Relaxed structures from a DFT study of Mo substituting for Si at the metastable form of the coincidence interface of tetragonal MoSi2(110) with O-terminated α-quartz SiO2(0001)

They can include metastable forms and reference structures, such as a clean host or a free molecule. Learned potentials proposed many of the starting structures, and made any amorphous part.

A slab (Mo48O84Si128, net moment 3.6 μB), relaxed in r2SCAN with the first 48 atoms held:
260
Lattice="13.5521 0 0 6.7438 11.755 0 0 0 35.91" pbc="T T F"
Si 11.629 4.915 14.984
Si 16.412 6.561 15.229
Si 6.897 3.696 15.343
Si 12.889 10.057 15.307
Si 10.749 0.169 15.443
Si 2.037 1.526 15.464
O 11.441 3.391 15.498
Si 7.869 8.209 15.552
O 16.243 5.187 16.089
O 13.506 8.804 16.125
O 2.252 0.127 16.235
O 16.265 7.817 16.206
O 7.321 2.45 16.288
O 6.627 4.956 16.338
O 11.479 5.898 16.261
O 17.121 10.687 16.451
O 12.354 11.065 16.483
O 11.217 1.247 16.599
O 8.364 7.029 16.608
O 7.086 9.258 16.568
O 1.825 2.641 16.655
Si 11.406 2.902 17.094
Si 16.162 5.183 17.779
Si 13.852 8.949 17.808
Si 11.579 5.293 17.901
Si 15.999 10.393 17.863
Si 7.041 2.45 17.971
Si 7.023 5.032 18.02
Si 9.335 6.453 18.048
Si 6.999 10.368 17.986
Si 11.564 10.442 18.001
Si 2.583 2.683 18.193
Mo 13.804 3.891 18.23
Mo 16.165 7.792 18.203
Mo 9.335 11.605 18.162
Mo 18.325 11.553 18.248
Mo 4.813 3.811 18.348
Mo 9.316 3.824 18.268
Si 13.864 6.447 18.31
Mo 7.016 7.773 18.266
Mo 11.55 7.816 18.341
Mo 13.792 11.643 18.301
Si 9.194 1.23 18.445
Si 4.851 1.255 18.372
Si 4.839 6.353 18.38
Si 9.421 9.106 18.389
Si 18.327 9.046 18.489
Si 13.203 1.589 18.633
O 3.88 2.502 6.499
O 10.239 9.239 6.723
O 4.844 1.267 6.786
O 8.739 5.083 6.782
O 5.331 7.558 6.795
O 12.906 1.07 6.86
O 15.03 11.205 6.994
O 15.057 5.228 7.105
O 7.734 10.998 7.83
Si 4.481 2.304 7.989
O 8.234 6.043 7.98
O 17.541 9.391 7.968
Si 13.519 0.513 8.239
Si 9.959 9.835 8.201
O 15.64 4.26 8.255
Si 9.052 4.68 8.316
Si 5.044 8.124 8.28
O 9.097 11.275 8.265
O 16.185 9.05 8.382
Si 15.352 10.523 8.404
O 5.632 3.259 8.568
Si 14.588 5.442 8.643
O 10.537 4.719 8.892
O 6.376 8.7 8.985
O 9.103 8.719 9.005
O 11.322 10.269 8.963
O 12.276 0.006 9.147
O 14.401 1.548 9.117
O 8.246 3.5 9.055
O 13.1 5.119 9.103
O 3.599 1.776 9.211
O 14.002 10.099 9.204
O 4.312 7.11 9.307
O 16.295 11.526 9.265
O 15.155 6.667 9.515
Si 6.759 3.431 9.705
Si 7.73 8.614 9.85
Si 11.731 4.973 9.94
Si 2.189 1.685 9.992
Si 12.583 10.153 9.963
Si 17.695 11.651 10.051
Si 16.591 6.887 10.26
O 6.504 4.806 10.513
O 7.72 7.202 10.636
O 6.719 2.169 10.703
O 2.063 3.095 10.776
O 11.418 6.328 10.765
O 12.417 8.804 10.838
O 10.795 1.249 10.925
O 11.861 3.713 10.943
O 7.77 9.83 10.927
O 3.319 5.494 11.045
O 17.888 10.364 11.031
O 12.562 11.431 10.966
O 2.284 0.474 11.07
O 16.437 8.12 11.305
Si 7.165 5.938 11.452
Si 6.373 0.98 11.726
Si 11.919 7.546 11.701
Si 11.226 2.506 11.812
Si 2.561 4.262 11.754
Si 8.366 10.993 11.862
Si 17.179 9.345 12.06
O 8.471 5.301 12.175
O 14.732 4.82 12.386
O 7.76 0.608 12.498
O 6.013 6.393 12.492
O 9.905 3.073 12.572
O 13.173 7.025 12.583
O 10.681 8.017 12.655
O 7.102 11.537 12.722
O 5.233 1.493 12.766
O 3.615 3.661 12.816
O 9.527 10.41 12.842
O 12.35 1.991 12.867
O 16.079 10.188 12.91
O 18.322 8.713 13.035
Si 9.235 4.38 13.247
Si 14.055 5.916 13.349
Si 5.428 7.359 13.639
Si 15.215 11.386 13.56
Si 13.136 0.827 13.657
Si 4.443 2.581 13.665
Si 10.251 9.217 13.652
O 10.44 5.234 13.93
O 15.244 6.667 14.124
O 13.087 5.095 14.349
O 8.139 3.957 14.357
O 11.607 9.699 14.394
O 9.472 0.506 14.526
O 4.319 6.572 14.508
O 14.038 10.762 14.459
O 18.806 11.709 14.536
O 14.227 1.552 14.61
O 3.372 1.829 14.619
O 5.531 3.38 14.557
O 6.722 7.722 14.559
O 9.174 8.722 14.781
Mo 1.441 1.857 20.42
Si 8.217 3.174 20.434
Si 10.448 4.473 20.377
Si 14.953 4.501 20.418
Si 14.995 7.119 20.444
Si 12.707 8.434 20.438
Si 8.195 11.013 20.424
Si 12.713 10.995 20.436
Si 17.192 11.008 20.421
Si 3.676 0.538 20.478
Si 8.176 0.526 20.537
Mo 10.476 1.844 20.518
Mo 5.934 1.858 20.545
Si 3.691 3.199 20.49
Si 12.688 3.277 20.451
Si 5.945 4.451 20.453
Mo 3.678 5.806 20.533
Mo 8.198 5.8 20.465
Mo 12.714 5.816 20.485
Si 5.953 7.09 20.503
Si 10.464 7.107 20.464
Si 8.158 8.387 20.461
Si 17.178 8.395 20.545
Mo 5.942 9.706 20.542
Mo 14.97 9.704 20.543
Si 12.712 0.452 20.602
Mo 10.432 9.723 20.552
Si 4.827 1.218 22.739
Si 9.356 1.224 22.722
Si 13.863 1.232 22.749
Si 2.538 2.523 22.72
Mo 4.811 3.823 22.741
Mo 9.334 3.82 22.743
Mo 13.84 3.823 22.712
Si 7.084 5.14 22.703
Si 11.582 5.144 22.712
Si 16.097 5.135 22.739
Si 4.791 6.43 22.742
Si 9.305 6.431 22.689
Si 13.822 6.449 22.712
Mo 11.579 7.756 22.735
Si 9.322 9.062 22.732
Si 13.845 9.067 22.732
Si 18.364 9.056 22.744
Si 7.073 2.517 22.762
Si 11.579 2.523 22.765
Mo 7.06 7.746 22.758
Mo 16.095 7.747 22.763
Si 7.061 10.348 22.773
Si 11.58 10.363 22.77
Si 16.078 10.354 22.751
Mo 9.295 11.682 22.755
Mo 13.83 11.671 22.783
Mo 18.342 11.666 22.778
Si 10.46 7.111 24.916
Si 12.707 0.548 25.04
Si 3.669 0.561 25.015
Mo 1.421 1.872 24.972
Mo 5.934 1.873 25.022
Si 3.669 3.185 25.014
Si 8.206 3.191 25.016
Si 12.707 3.195 25.035
Si 5.916 4.47 24.951
Si 10.45 4.497 25.021
Si 14.985 4.506 25.02
Mo 3.666 5.782 24.966
Mo 8.198 5.797 24.978
Mo 12.695 5.804 24.958
Si 5.935 7.079 25.016
Si 14.992 7.119 24.985
Si 8.187 8.379 25.031
Si 17.233 8.405 24.994
Mo 5.936 9.691 25.001
Mo 10.434 9.713 24.991
Mo 14.962 9.718 25.018
Si 8.185 11.018 25.044
Si 8.202 0.573 25.052
Mo 10.473 1.883 25.068
Si 12.743 8.437 25.058
Si 12.713 11.016 25.067
Si 17.216 11.008 25.055
Si 7.014 5.047 27.137
Si 13.909 6.443 27.139
Si 13.828 1.423 27.171
Mo 4.797 3.83 27.2
Mo 9.337 3.885 27.215
Mo 13.87 3.905 27.153
Si 4.719 6.391 27.219
Si 9.422 6.482 27.169
Mo 7.072 7.623 27.235
Mo 11.625 7.758 27.162
Mo 16.106 7.782 27.171
Si 7.069 10.121 27.239
Mo 13.823 11.647 27.246
Mo 9.236 11.665 27.23
Mo 18.382 11.67 27.243
Si 4.745 1.127 27.296
Si 7.061 2.541 27.297
Si 2.518 2.574 27.268
Si 18.377 9.019 27.262
Si 9.395 9.05 27.282
Si 11.554 10.327 27.291
Si 16.052 10.388 27.284
Si 9.351 1.221 27.444
Si 11.629 5.168 27.352
Mo 11.525 2.556 27.499
Mo 13.884 9.006 27.828
Mo 16.106 5.164 28.016
Si 7.058 11.701 28.931
Si 8.105 5.889 29.003
Si 5.682 2.132 29.21
Si 12.675 7.02 29.339
Si 15.033 7.15 29.332
Si 3.868 3.692 29.499

A slab (Mo48O84Si128, net moment 3.6 μB), relaxed in r2SCAN with the first 48 atoms held:
260
Lattice="13.5521 0 0 6.7438 11.755 0 0 0 35.91" pbc="T T F"
Si 11.629 4.915 14.984
Si 16.412 6.561 15.229
Si 6.897 3.696 15.343
Si 12.889 10.057 15.307
Si 10.749 0.169 15.443
Si 2.037 1.526 15.464
O 11.441 3.391 15.498
Si 7.869 8.209 15.552
O 16.243 5.187 16.089
O 13.506 8.804 16.125
O 2.252 0.127 16.235
O 16.265 7.817 16.206
O 7.321 2.45 16.288
O 6.627 4.956 16.338
O 11.479 5.898 16.261
O 17.121 10.687 16.451
O 12.354 11.065 16.483
O 11.217 1.247 16.599
O 8.364 7.029 16.608
O 7.086 9.258 16.568
O 1.825 2.641 16.655
Si 11.406 2.902 17.094
Si 16.162 5.183 17.779
Si 13.852 8.949 17.808
Si 11.579 5.293 17.901
Si 15.999 10.393 17.863
Si 7.041 2.45 17.971
Si 7.023 5.032 18.02
Si 9.335 6.453 18.048
Si 6.999 10.368 17.986
Si 11.564 10.442 18.001
Si 2.583 2.683 18.193
Mo 13.804 3.891 18.23
Mo 16.165 7.792 18.203
Mo 9.335 11.605 18.162
Mo 18.325 11.553 18.248
Mo 4.813 3.811 18.348
Mo 9.316 3.824 18.268
Si 13.864 6.447 18.31
Mo 7.016 7.773 18.266
Mo 11.55 7.816 18.341
Mo 13.792 11.643 18.301
Si 9.194 1.23 18.445
Si 4.851 1.255 18.372
Si 4.839 6.353 18.38
Si 9.421 9.106 18.389
Si 18.327 9.046 18.489
Si 13.203 1.589 18.633
O 3.88 2.501 6.499
O 10.237 9.241 6.722
O 4.845 1.266 6.786
O 8.742 5.08 6.781
O 5.329 7.556 6.795
O 12.907 1.069 6.86
O 15.032 11.206 6.994
O 15.057 5.229 7.104
O 7.734 10.999 7.83
Si 4.482 2.303 7.989
O 8.235 6.041 7.977
O 17.541 9.391 7.969
Si 13.519 0.513 8.24
Si 9.959 9.834 8.201
O 15.642 4.262 8.253
Si 9.053 4.678 8.316
Si 5.044 8.123 8.28
O 9.097 11.274 8.269
O 16.185 9.05 8.382
Si 15.353 10.524 8.403
O 5.632 3.258 8.569
Si 14.589 5.442 8.642
O 10.537 4.719 8.892
O 6.376 8.698 8.984
O 9.104 8.717 9.004
O 11.323 10.267 8.962
O 12.276 0.007 9.148
O 14.401 1.549 9.118
O 8.247 3.499 9.055
O 13.102 5.117 9.102
O 3.6 1.774 9.21
O 14.002 10.1 9.202
O 4.312 7.109 9.307
O 16.295 11.526 9.266
O 15.155 6.667 9.515
Si 6.76 3.431 9.705
Si 7.73 8.614 9.849
Si 11.732 4.973 9.939
Si 2.19 1.686 9.992
Si 12.584 10.153 9.962
Si 17.695 11.652 10.051
Si 16.591 6.887 10.26
O 6.504 4.807 10.512
O 7.721 7.202 10.636
O 6.72 2.17 10.705
O 2.066 3.098 10.773
O 11.42 6.329 10.764
O 12.419 8.805 10.839
O 10.794 1.25 10.924
O 11.862 3.714 10.944
O 7.771 9.832 10.925
O 3.32 5.497 11.049
O 17.889 10.366 11.033
O 12.562 11.432 10.964
O 2.283 0.477 11.073
O 16.437 8.122 11.304
Si 7.166 5.938 11.452
Si 6.374 0.979 11.725
Si 11.921 7.547 11.7
Si 11.227 2.506 11.812
Si 2.562 4.263 11.754
Si 8.366 10.993 11.862
Si 17.18 9.345 12.06
O 8.471 5.3 12.175
O 14.733 4.818 12.388
O 7.761 0.606 12.497
O 6.013 6.393 12.491
O 9.906 3.073 12.573
O 13.175 7.024 12.582
O 10.682 8.017 12.654
O 7.103 11.534 12.723
O 5.235 1.492 12.768
O 3.616 3.66 12.815
O 9.529 10.409 12.84
O 12.352 1.989 12.865
O 16.079 10.187 12.912
O 18.322 8.713 13.035
Si 9.235 4.38 13.247
Si 14.055 5.915 13.349
Si 5.428 7.359 13.639
Si 15.215 11.386 13.56
Si 13.136 0.826 13.658
Si 4.444 2.58 13.665
Si 10.251 9.217 13.651
O 10.439 5.234 13.931
O 15.244 6.667 14.124
O 13.086 5.095 14.348
O 8.138 3.957 14.356
O 11.607 9.699 14.394
O 9.472 0.506 14.526
O 4.319 6.571 14.507
O 14.038 10.762 14.459
O 18.806 11.709 14.536
O 14.227 1.551 14.611
O 3.371 1.828 14.618
O 5.53 3.379 14.558
O 6.721 7.722 14.56
O 9.173 8.722 14.78
Mo 1.443 1.857 20.427
Si 8.217 3.176 20.432
Si 12.692 3.278 20.449
Si 10.45 4.476 20.375
Si 14.956 4.5 20.42
Si 14.997 7.118 20.442
Si 12.707 8.432 20.436
Si 8.195 11.012 20.421
Si 12.713 10.995 20.433
Si 17.194 11.009 20.422
Si 3.673 0.539 20.471
Si 8.176 0.526 20.535
Mo 10.476 1.846 20.513
Mo 5.933 1.861 20.543
Si 3.691 3.2 20.496
Si 5.945 4.452 20.457
Mo 3.68 5.805 20.539
Mo 8.197 5.8 20.466
Mo 12.717 5.815 20.486
Si 5.954 7.089 20.506
Si 10.464 7.107 20.464
Si 8.158 8.386 20.462
Si 17.179 8.394 20.544
Mo 5.942 9.702 20.54
Mo 14.971 9.703 20.54
Si 12.714 0.451 20.602
Mo 10.431 9.723 20.553
Si 4.826 1.218 22.721
Si 9.359 1.224 22.724
Si 2.537 2.521 22.741
Si 7.074 2.52 22.749
Mo 9.336 3.829 22.736
Mo 13.844 3.824 22.724
Si 7.082 5.141 22.715
Si 11.584 5.142 22.713
Si 16.105 5.136 22.749
Si 4.795 6.43 22.749
Si 9.303 6.43 22.694
Si 13.823 6.448 22.703
Mo 11.583 7.751 22.738
Si 9.321 9.057 22.73
Si 13.847 9.067 22.729
Si 18.364 9.056 22.747
Si 16.074 10.353 22.743
Si 13.862 1.233 22.755
Si 11.582 2.524 22.753
Mo 4.81 3.826 22.758
Mo 7.06 7.742 22.764
Mo 16.097 7.743 22.767
Si 7.056 10.349 22.766
Si 11.581 10.361 22.763
Mo 9.291 11.684 22.753
Mo 13.828 11.67 22.778
Mo 18.344 11.666 22.769
Si 10.454 7.109 24.916
Si 3.666 0.554 24.982
Si 8.202 0.574 25.034
Mo 1.406 1.889 25.01
Mo 5.944 1.875 25.008
Mo 10.466 1.876 25.014
Si 3.68 3.178 25.041
Si 8.221 3.205 24.985
Si 12.703 3.173 25.038
Si 5.922 4.458 24.996
Si 10.465 4.481 25.029
Si 15.001 4.505 25
Mo 3.679 5.764 25.009
Mo 8.198 5.796 25
Mo 12.708 5.799 24.967
Si 5.938 7.084 25.048
Si 14.992 7.117 24.976
Si 8.174 8.389 25.038
Si 12.74 8.44 25.045
Si 17.233 8.399 24.99
Mo 5.927 9.692 24.988
Mo 10.438 9.706 24.977
Mo 14.954 9.72 25.024
Si 8.178 11.011 25.013
Si 17.202 11.003 25.028
Si 12.693 0.562 25.063
Si 12.711 11.017 25.07
Si 13.895 6.453 27.123
Mo 16.1 7.748 27.147
Mo 9.29 11.639 27.141
Si 4.739 1.127 27.208
Si 7.142 2.555 27.183
Mo 9.351 3.898 27.228
Mo 13.884 3.878 27.189
Si 7.005 5.091 27.196
Si 9.399 6.534 27.206
Mo 7.07 7.687 27.25
Mo 11.62 7.769 27.153
Si 18.384 9.019 27.228
Mo 18.332 11.612 27.233
Si 13.88 1.095 27.349
Si 9.393 1.265 27.276
Si 2.535 2.502 27.27
Mo 4.797 3.762 27.26
Si 11.619 5.198 27.314
Si 4.725 6.343 27.297
Si 9.362 9.079 27.258
Si 7.021 10.266 27.255
Si 11.554 10.33 27.295
Si 16.036 10.371 27.305
Mo 13.812 11.704 27.271
Mo 11.609 2.598 27.618
Mo 13.881 9.017 27.81
Mo 16.037 5.157 27.877
Si 5.89 1.968 29.044
Si 8.179 5.82 29.051
Si 13.884 2.553 29.327
Si 12.67 7.012 29.305
Si 15.021 7.105 29.336
Si 12.198 0.942 29.396

A slab (Mo47O84Si129, net moment 3.6 μB), relaxed in r2SCAN with the first 48 atoms held:
260
Lattice="13.5521 0 0 6.7438 11.755 0 0 0 35.91" pbc="T T F"
Si 11.629 4.915 14.984
Si 16.412 6.561 15.229
Si 6.897 3.696 15.343
Si 12.889 10.057 15.307
Si 10.749 0.169 15.443
Si 2.037 1.526 15.464
O 11.441 3.391 15.498
Si 7.869 8.209 15.552
O 16.243 5.187 16.089
O 13.506 8.804 16.125
O 2.252 0.127 16.235
O 16.265 7.817 16.206
O 7.321 2.45 16.288
O 6.627 4.956 16.338
O 11.479 5.898 16.261
O 17.121 10.687 16.451
O 12.354 11.065 16.483
O 11.217 1.247 16.599
O 8.364 7.029 16.608
O 7.086 9.258 16.568
O 1.825 2.641 16.655
Si 11.406 2.902 17.094
Si 16.162 5.183 17.779
Si 13.852 8.949 17.808
Si 11.579 5.293 17.901
Si 15.999 10.393 17.863
Si 7.041 2.45 17.971
Si 7.023 5.032 18.02
Si 9.335 6.453 18.048
Si 6.999 10.368 17.986
Si 11.564 10.442 18.001
Si 2.583 2.683 18.193
Mo 13.804 3.891 18.23
Mo 16.165 7.792 18.203
Mo 9.335 11.605 18.162
Mo 18.325 11.553 18.248
Mo 4.813 3.811 18.348
Mo 9.316 3.824 18.268
Si 13.864 6.447 18.31
Mo 7.016 7.773 18.266
Mo 11.55 7.816 18.341
Mo 13.792 11.643 18.301
Si 9.194 1.23 18.445
Si 4.851 1.255 18.372
Si 4.839 6.353 18.38
Si 9.421 9.106 18.389
Si 18.327 9.046 18.489
Si 13.203 1.589 18.633
O 3.886 2.493 6.5
O 10.236 9.239 6.721
O 4.85 1.258 6.79
O 8.737 5.082 6.783
O 5.329 7.555 6.795
O 12.908 1.063 6.86
O 15.028 11.204 6.994
O 15.055 5.231 7.101
O 7.737 10.997 7.831
Si 4.486 2.299 7.99
O 8.23 6.04 7.981
O 17.544 9.392 7.968
Si 13.522 0.511 8.241
O 15.643 4.262 8.248
Si 9.962 9.832 8.201
Si 9.053 4.679 8.317
Si 5.045 8.123 8.28
O 9.1 11.272 8.272
O 16.188 9.05 8.38
Si 15.355 10.523 8.403
O 5.637 3.255 8.568
Si 14.59 5.441 8.64
O 10.539 4.723 8.889
O 6.378 8.697 8.984
O 9.106 8.714 9.005
O 11.328 10.263 8.96
O 14.405 1.549 9.115
O 8.251 3.498 9.057
O 13.104 5.116 9.104
O 12.281 0.008 9.152
O 3.603 1.774 9.213
O 14.006 10.097 9.206
O 4.313 7.11 9.309
O 16.299 11.527 9.262
O 15.157 6.666 9.513
Si 6.763 3.432 9.706
Si 7.732 8.615 9.849
Si 11.733 4.974 9.938
Si 2.192 1.688 9.991
Si 12.586 10.152 9.962
Si 17.697 11.651 10.051
Si 16.592 6.888 10.26
O 6.506 4.81 10.509
O 7.722 7.206 10.641
O 6.72 2.173 10.709
O 2.066 3.102 10.768
O 11.421 6.329 10.763
O 12.419 8.807 10.842
O 10.792 1.249 10.925
O 11.86 3.713 10.942
O 7.773 9.836 10.921
O 17.888 10.365 11.032
O 12.563 11.434 10.96
O 2.283 0.482 11.076
O 3.32 5.498 11.051
O 16.435 8.123 11.303
Si 7.167 5.939 11.452
Si 6.375 0.979 11.726
Si 11.922 7.546 11.701
Si 11.226 2.506 11.811
Si 2.563 4.263 11.754
Si 8.367 10.995 11.862
Si 17.18 9.345 12.059
O 8.473 5.299 12.174
O 14.734 4.815 12.391
O 7.762 0.605 12.497
O 6.015 6.39 12.493
O 9.907 3.072 12.574
O 13.176 7.022 12.58
O 10.683 8.015 12.656
O 7.104 11.533 12.725
O 5.235 1.489 12.769
O 3.619 3.657 12.812
O 9.53 10.408 12.838
O 12.353 1.988 12.863
O 16.081 10.187 12.913
O 18.322 8.711 13.033
Si 9.235 4.38 13.247
Si 14.056 5.914 13.349
Si 5.429 7.358 13.639
Si 15.216 11.386 13.561
Si 13.136 0.826 13.657
Si 4.445 2.579 13.665
Si 10.252 9.216 13.651
O 10.439 5.234 13.931
O 15.244 6.667 14.124
O 13.086 5.095 14.348
O 8.138 3.957 14.356
O 11.607 9.699 14.394
O 9.471 0.506 14.527
O 4.319 6.571 14.508
O 14.038 10.762 14.459
O 18.806 11.709 14.536
O 14.227 1.551 14.611
O 3.371 1.828 14.618
O 5.531 3.378 14.558
O 6.721 7.722 14.56
O 9.173 8.722 14.779
Mo 1.442 1.857 20.426
Si 8.219 3.176 20.433
Si 12.69 3.28 20.447
Si 10.451 4.477 20.378
Si 14.954 4.501 20.421
Si 14.996 7.119 20.446
Si 12.707 8.431 20.437
Si 8.194 11.012 20.421
Si 12.713 10.995 20.432
Si 17.193 11.009 20.421
Si 3.674 0.539 20.471
Si 8.176 0.526 20.535
Mo 10.475 1.847 20.515
Mo 5.933 1.86 20.543
Si 3.692 3.199 20.494
Si 5.946 4.452 20.455
Mo 3.68 5.805 20.536
Mo 8.2 5.801 20.467
Mo 12.716 5.817 20.492
Si 5.955 7.09 20.502
Si 10.466 7.107 20.465
Si 8.158 8.386 20.461
Si 17.177 8.393 20.55
Mo 5.941 9.702 20.54
Mo 14.97 9.703 20.537
Si 12.713 0.45 20.6
Mo 10.432 9.722 20.553
Si 4.828 1.218 22.723
Si 9.359 1.224 22.723
Si 2.535 2.519 22.734
Mo 9.339 3.83 22.741
Mo 13.843 3.824 22.722
Si 7.085 5.141 22.713
Si 11.591 5.148 22.736
Si 16.1 5.138 22.741
Si 4.797 6.431 22.732
Si 9.306 6.43 22.695
Si 13.828 6.451 22.715
Mo 11.584 7.754 22.746
Si 9.32 9.059 22.728
Si 13.848 9.066 22.729
Si 18.36 9.055 22.749
Si 16.073 10.35 22.737
Si 13.859 1.233 22.752
Si 7.074 2.52 22.751
Si 11.583 2.526 22.755
Mo 4.811 3.826 22.752
Mo 7.061 7.742 22.762
Mo 16.094 7.741 22.777
Si 7.054 10.348 22.764
Si 11.581 10.364 22.761
Mo 9.29 11.684 22.75
Mo 13.828 11.669 22.78
Mo 18.342 11.665 22.768
Si 10.454 7.115 24.927
Si 3.662 0.555 24.984
Si 8.202 0.58 25.025
Mo 1.408 1.887 24.999
Mo 5.939 1.877 25.009
Mo 10.466 1.874 25.015
Si 3.686 3.166 25.017
Si 8.223 3.204 24.987
Si 5.92 4.46 24.993
Si 10.473 4.482 25.033
Si 14.966 4.498 24.967
Mo 3.684 5.774 24.984
Mo 8.2 5.795 24.999
Mo 12.717 5.812 24.994
Si 5.948 7.09 25.032
Si 8.173 8.391 25.03
Si 12.733 8.427 25.036
Si 17.228 8.394 25.004
Mo 5.923 9.691 24.991
Mo 10.432 9.711 24.974
Mo 14.968 9.709 25.02
Si 8.169 11.015 25.007
Si 17.204 11.004 25.018
Si 12.692 0.563 25.059
Si 12.7 3.173 25.069
Si 14.978 7.121 25.055
Si 12.709 11.011 25.067
Mo 9.269 11.642 27.139
Si 4.727 1.147 27.231
Si 2.497 2.473 27.245
Si 7.14 2.56 27.204
Mo 4.825 3.777 27.226
Mo 9.352 3.894 27.23
Mo 13.851 3.856 27.206
Si 7.014 5.09 27.201
Si 16.184 5.127 27.238
Si 9.39 6.51 27.204
Mo 7.084 7.685 27.244
Mo 16.145 7.731 27.22
Mo 11.585 7.789 27.184
Mo 18.317 11.611 27.23
Si 9.382 1.266 27.277
Si 11.626 5.199 27.291
Si 4.772 6.374 27.253
Si 18.407 9.01 27.251
Si 9.338 9.082 27.251
Si 7.011 10.264 27.258
Si 11.488 10.364 27.3
Si 16.049 10.355 27.282
Mo 13.796 11.712 27.253
Si 13.858 1.085 27.367
Si 13.927 6.397 27.355
Mo 11.607 2.587 27.623
Mo 13.79 9.118 27.602
Si 5.856 2.017 29.06
Si 8.167 5.842 29.063
Si 13.766 2.564 29.337
Si 12.715 7.291 29.341
Si 12.201 0.89 29.414
Si 14.954 7.756 29.403
